Relaxed surfaces of Lu3MgCo2 (P4/mmm)

Miller indices refer to the conventional cell with roughly a = 3.3 Å, c = 11.3 Å. A slab's termination, or an adsorbate's site, needn't be the most stable one. Unless it was free, the lattice is the bulk crystal's, which may come from another functional.

A (001) slab (2 Co, 3 Lu and 1 Mg atoms, net moment 1.3 μB), relaxed in r2SCAN with the first 3 atoms held:
6
Lattice="3.3064 0 0 0 3.3064 0 0 0 24.0911" pbc="T T F"
Lu 0 0 10.841
Co 1.653 1.653 12.538
Lu 0 0 14.061
Lu 0 0 7.639
Co 1.653 1.653 9.108
Mg 1.653 1.653 16.396
